Relaxed crystal structures

Mg3HgTe4 (P-43m), relaxed in r2SCAN0:
{"group": "P-43m", "cell": {"a": 6.46}, "sites": [["Mg", "3c", 0, 0.5, 0.5], ["Hg", "1a", 0, 0, 0], ["Te", "4e", 0.2531, 0.2531, 0.2531]]}

MgTe2 (Pa-3), relaxed in r2SCAN0:
{"group": "Pa-3", "cell": {"a": 7.054}, "sites": [["Mg", "4a", 0, 0, 0], ["Te", "8c", 0.3883, 0.3883, 0.3883]]}

RuSi (P213), relaxed in r2SCAN0:
{"group": "P2_13", "cell": {"a": 4.664}, "sites": [["Ru", "4a", 0.1207, 0.1207, 0.1207], ["Si", "4a", 0.4123, 0.4123, 0.4123]]}

RuGe (P213), relaxed in r2SCAN0:
{"group": "P2_13", "cell": {"a": 4.805}, "sites": [["Ru", "4a", 0.3721, 0.3721, 0.3721], ["Ge", "4a", 0.6634, 0.6634, 0.6634]]}

Zn3BeTe4 (P-43m), relaxed in r2SCAN0:
{"group": "P-43m", "cell": {"a": 5.99}, "sites": [["Zn", "3c", 0, 0.5, 0.5], ["Be", "1a", 0, 0, 0], ["Te", "4e", 0.2389, 0.2389, 0.2389]]}

Zn3BeTe4 (I-42m), relaxed in r2SCAN0:
{"group": "I-42m", "cell": {"a": 5.993, "c": 11.948}, "sites": [["Be", "2a", 0, 0, 0], ["Zn", "2b", 0, 0, 0.5], ["Zn", "4d", 0, 0.5, 0.25], ["Te", "8i", 0.2363, 0.2363, 0.1196]]}
